Relaxed structures: P63mc ZnO(11-20) on P21/c Mg3P2O8(011)

2 cells of ZnO(11-20) on 1 of Mg3P2O8(011), with [0001] along [100]; the film is strained by +0.7% and −4.2% in the plane and +2.1% along its normal. The learned potential PET-MAD placed the film on the substrate, for up to three pairs of terminations. DFT then relaxed up to 6 Å on each side of the interface, with the rest of the substrate held and the rest of the film rigid, and the same atoms of each slab alone.

The interface (24 Mg, 120 O, 16 P and 56 Zn atoms), relaxed in r2SCAN+rVV10:
216
Lattice="5.07 0 0 -0.5206 11.0777 0 0 0 60.48" pbc="T T F"
O 1.07 3.239 7.566
Mg 4.545 2.599 8.496
O 1.568 5.566 8.521
P 1.59 4.057 8.751
O 3.035 3.645 9.143
O 4.354 0.876 9.304
Mg 0.912 6.877 9.672
O 0.615 3.669 9.915
O 4.203 6.221 10.358
O 2.358 8.016 10.392
O -0.215 8.538 10.36
P 4.372 0.793 10.817
Mg 4.024 4.168 10.919
P 3.751 7.594 10.884
Mg 1.254 9.693 11.085
O 0.721 0.405 11.306
O 2.827 10.844 11.366
O 3.885 2.12 11.489
O 2.429 4.826 12.042
Mg 2.187 1.356 12.255
O 3.72 7.566 12.426
O -0.015 4.789 12.719
O 1.087 9.29 13.027
P 1.406 4.385 13.103
O 1.443 2.858 13.292
Mg 3.578 5.827 13.472
Mg 4.47 8.615 13.894
O 2.077 0.481 14.091
P 1.579 10.037 14.29
O 1.911 5.089 14.392
O 2.994 9.629 14.687
O 4.352 6.915 14.917
Mg 1.313 1.979 15.082
O 0.553 9.618 15.351
O 4.706 1.15 15.869
O 2.789 2.85 16.029
O 0.159 3.511 15.966
P 4.203 2.486 16.468
Mg 1.754 4.662 16.459
P 4.375 6.837 16.45
Mg 4.029 10.2 16.459
O 0.719 6.473 16.889
O 3.349 5.812 16.952
O 3.872 8.174 17.049
O 2.434 10.783 17.567
Mg 2.195 7.344 17.836
O 4.227 2.408 18.001
O -0.007 10.772 18.231
O 1.598 4.234 18.526
P 1.408 10.364 18.628
O 1.431 8.842 18.827
Mg 4.109 0.708 19.024
Mg -0.08 3.515 19.416
O 2.077 6.459 19.612
P 2.1 4.937 19.811
O 1.911 11.067 19.913
O 3.515 4.529 20.209
O 4.872 1.815 20.439
Mg 1.313 7.957 20.603
O 1.074 4.517 20.873
O 4.706 7.127 21.391
O 0.16 9.489 21.487
O 2.789 8.828 21.551
P 4.895 1.736 21.972
Mg 4.549 5.1 21.981
P 4.203 8.464 21.989
Mg 1.754 10.639 21.981
O 1.24 1.373 22.41
O 3.869 0.712 22.474
O 4.393 3.073 22.57
O 2.955 5.683 23.088
Mg 2.716 2.244 23.358
O 4.227 8.386 23.522
O 0.514 5.672 23.752
O 1.598 10.211 24.048
P 1.929 5.264 24.149
O 1.952 3.742 24.349
Mg 4.109 6.686 24.545
Mg -0.099 9.456 24.993
O 2.607 1.367 25.143
P 2.059 10.92 25.341
O 2.424 6.023 25.405
O 3.456 10.462 25.769
O -0.176 7.71 26.062
Mg 1.849 2.862 26.168
O 0.986 10.539 26.374
O 0.133 2.124 26.943
O 0.689 4.477 26.981
O 3.303 3.845 27.077
Mg 2.262 5.634 27.336
Mg 4.95 0.059 27.471
P 4.728 3.482 27.55
P -0.184 7.66 27.611
O 3.821 6.645 28.127
O 1.208 7.228 28.12
O 4.373 9.005 28.161
O 3.232 0.776 28.378
O 4.741 3.456 29.073
Mg 2.797 8.121 29.141
O 0.857 0.678 29.287
O 1.716 9.668 29.266
P 2.275 0.086 29.389
Mg 4.338 1.766 29.918
O 2.971 0.469 30.737
O 3.114 8.214 31.22
O 1.214 4.729 31.395
Zn 4.426 4.592 31.536
O 3.784 2.799 31.557
Zn 1.289 8.572 31.63
Zn 3.549 10.151 31.635
Zn 1.906 3.026 31.766
O 0.324 10.113 31.831
Zn 3.896 7.476 32.932
O 3.563 5.539 33.01
Zn 1.591 5.638 33.065
O 0.791 7.41 33.103
Zn 1.664 0.07 33.202
Zn 4.227 1.85 33.218
O 1.127 1.952 33.15
O 3.612 0.018 33.328
O 1.026 4.722 34.73
Zn 4.124 4.746 34.733
O 3.306 8.244 34.677
O 3.623 2.843 34.795
Zn 1.657 2.874 34.819
Zn 1.327 8.339 34.758
Zn 3.793 10.147 34.851
O 0.675 10.17 34.868
Zn 1.762 0.065 36.439
O 1.108 1.914 36.416
Zn 4.208 1.923 36.419
Zn 1.51 5.596 36.419
O 3.483 5.551 36.402
O 0.834 7.433 36.423
Zn 3.932 7.462 36.387
O 3.723 0.029 36.453
Zn 1.633 2.818 38.064
O 3.603 2.784 38.065
O 0.98 4.667 38.064
Zn 4.08 4.686 38.065
O 3.342 8.323 38.065
Zn 1.373 8.357 38.064
O 0.72 10.206 38.064
Zn 3.819 10.225 38.065
Zn 1.763 0.049 39.714
O 3.733 0.014 39.714
O 1.11 1.898 39.713
Zn 4.21 1.917 39.714
Zn 1.503 5.588 39.714
O 3.472 5.553 39.714
O 0.85 7.437 39.713
Zn 3.95 7.456 39.714
Zn 1.633 2.818 41.363
O 3.603 2.784 41.363
O 0.98 4.667 41.362
Zn 4.08 4.686 41.363
O 3.342 8.323 41.363
Zn 1.373 8.357 41.363
O 0.72 10.206 41.362
Zn 3.819 10.225 41.363
Zn 1.763 0.049 43.012
O 3.733 0.014 43.013
O 1.11 1.898 43.012
Zn 4.21 1.917 43.012
Zn 1.503 5.588 43.012
O 3.472 5.553 43.013
O 0.85 7.437 43.012
Zn 3.95 7.456 43.012
Zn 1.633 2.818 44.661
O 3.603 2.784 44.662
O 0.98 4.667 44.661
Zn 4.08 4.686 44.662
O 3.342 8.323 44.662
Zn 1.373 8.357 44.661
O 0.72 10.206 44.661
Zn 3.819 10.225 44.662
Zn 1.763 0.049 46.311
O 3.733 0.014 46.311
O 1.11 1.898 46.31
Zn 4.21 1.917 46.311
Zn 1.503 5.588 46.311
O 3.472 5.553 46.311
O 0.85 7.437 46.31
Zn 3.95 7.456 46.311
Zn 1.633 2.818 47.96
O 3.603 2.784 47.96
O 0.98 4.667 47.959
Zn 4.08 4.686 47.96
O 3.342 8.323 47.96
Zn 1.373 8.357 47.96
O 0.72 10.206 47.959
Zn 3.819 10.225 47.96
Zn 1.769 0.066 49.586
O 1.122 1.916 49.618
Zn 4.223 1.898 49.581
O 3.479 5.536 49.614
Zn 1.508 5.605 49.586
Zn 3.962 7.437 49.581
O 0.861 7.455 49.618
O 3.219 11.075 49.614
O 3.606 2.752 51.242
O 0.966 4.686 51.238
O 3.345 8.291 51.242
O 0.706 10.225 51.238
Zn 1.643 2.859 51.294
Zn 4.072 4.646 51.293
Zn 1.382 8.398 51.294
Zn 3.812 10.185 51.293
Zn 1.884 0.264 52.678
Zn 4.37 1.694 52.662
Zn 1.623 5.803 52.678
Zn 4.11 7.233 52.662
O 1.124 1.952 52.922
O 3.447 5.496 52.909
O 0.864 7.491 52.922
O 3.187 11.035 52.909

The strained slab of P63mc ZnO(11-20) alone (56 O and 56 Zn atoms), relaxed in r2SCAN+rVV10:
112
Lattice="5.07 0 0 -0.5206 11.0777 0 0 0 34.56" pbc="T T F"
O 0.969 4.736 6.548
O 0.708 10.274 6.549
O 3.551 2.741 6.564
O 3.292 8.28 6.563
Zn 1.726 3.046 6.796
Zn 4.215 4.476 6.813
Zn 1.466 8.584 6.796
Zn 3.955 10.015 6.813
Zn 1.745 0.098 8.178
O 1.07 1.927 8.233
Zn 4.175 1.885 8.178
O 3.448 5.531 8.235
Zn 1.484 5.637 8.178
Zn 3.915 7.424 8.178
O 0.809 7.466 8.233
O 3.189 11.07 8.235
Zn 1.609 2.841 9.888
O 3.582 2.773 9.858
O 0.965 4.692 9.851
Zn 4.064 4.672 9.893
O 3.322 8.312 9.857
Zn 1.349 8.38 9.887
O 0.705 10.231 9.85
Zn 3.804 10.211 9.893
O 3.708 0.017 11.518
Zn 1.735 0.055 11.507
O 1.085 1.903 11.516
Zn 4.182 1.917 11.507
Zn 1.475 5.594 11.507
O 3.448 5.556 11.518
O 0.824 7.442 11.515
Zn 3.922 7.456 11.507
Zn 1.612 2.821 13.155
O 3.582 2.787 13.155
O 0.959 4.67 13.154
Zn 4.059 4.689 13.155
O 3.321 8.326 13.155
Zn 1.352 8.36 13.155
O 0.699 10.209 13.154
Zn 3.798 10.228 13.155
O 3.712 0.017 14.805
Zn 1.742 0.052 14.804
O 1.089 1.901 14.804
Zn 4.189 1.92 14.804
Zn 1.482 5.591 14.804
O 3.451 5.556 14.805
O 0.829 7.44 14.804
Zn 3.929 7.459 14.804
Zn 1.612 2.821 16.453
O 3.582 2.787 16.454
O 0.959 4.67 16.453
Zn 4.059 4.689 16.454
O 3.321 8.326 16.454
Zn 1.352 8.36 16.453
O 0.699 10.209 16.453
Zn 3.798 10.228 16.454
O 3.712 0.017 18.103
Zn 1.742 0.052 18.103
O 1.089 1.901 18.102
Zn 4.189 1.92 18.103
Zn 1.482 5.591 18.103
O 3.451 5.556 18.103
O 0.829 7.44 18.102
Zn 3.929 7.459 18.103
Zn 1.612 2.821 19.752
O 3.582 2.787 19.752
O 0.959 4.67 19.751
Zn 4.059 4.689 19.752
O 3.321 8.326 19.752
Zn 1.352 8.36 19.752
O 0.699 10.209 19.751
Zn 3.798 10.228 19.752
O 3.712 0.017 21.402
Zn 1.742 0.052 21.401
O 1.089 1.901 21.401
Zn 4.189 1.92 21.401
Zn 1.482 5.591 21.401
O 3.451 5.556 21.402
O 0.829 7.44 21.401
Zn 3.929 7.459 21.401
O 0.959 4.67 23.05
O 0.699 10.209 23.05
Zn 1.612 2.821 23.05
O 3.582 2.787 23.051
Zn 4.059 4.689 23.051
O 3.321 8.326 23.051
Zn 1.352 8.36 23.05
Zn 3.798 10.228 23.051
O 3.718 0 24.705
Zn 1.748 0.069 24.677
O 1.101 1.919 24.709
Zn 4.202 1.901 24.672
O 3.458 5.539 24.705
Zn 1.487 5.608 24.677
Zn 3.941 7.44 24.672
O 0.84 7.457 24.709
O 3.585 2.755 26.332
O 0.945 4.689 26.329
O 3.324 8.294 26.332
O 0.685 10.228 26.329
Zn 1.622 2.862 26.384
Zn 4.051 4.649 26.383
Zn 1.361 8.401 26.384
Zn 3.791 10.188 26.383
Zn 1.863 0.267 27.768
Zn 4.349 1.697 27.752
Zn 1.603 5.806 27.768
Zn 4.089 7.236 27.752
O 1.103 1.955 28.012
O 3.426 5.499 28
O 0.843 7.494 28.012
O 3.166 11.038 28
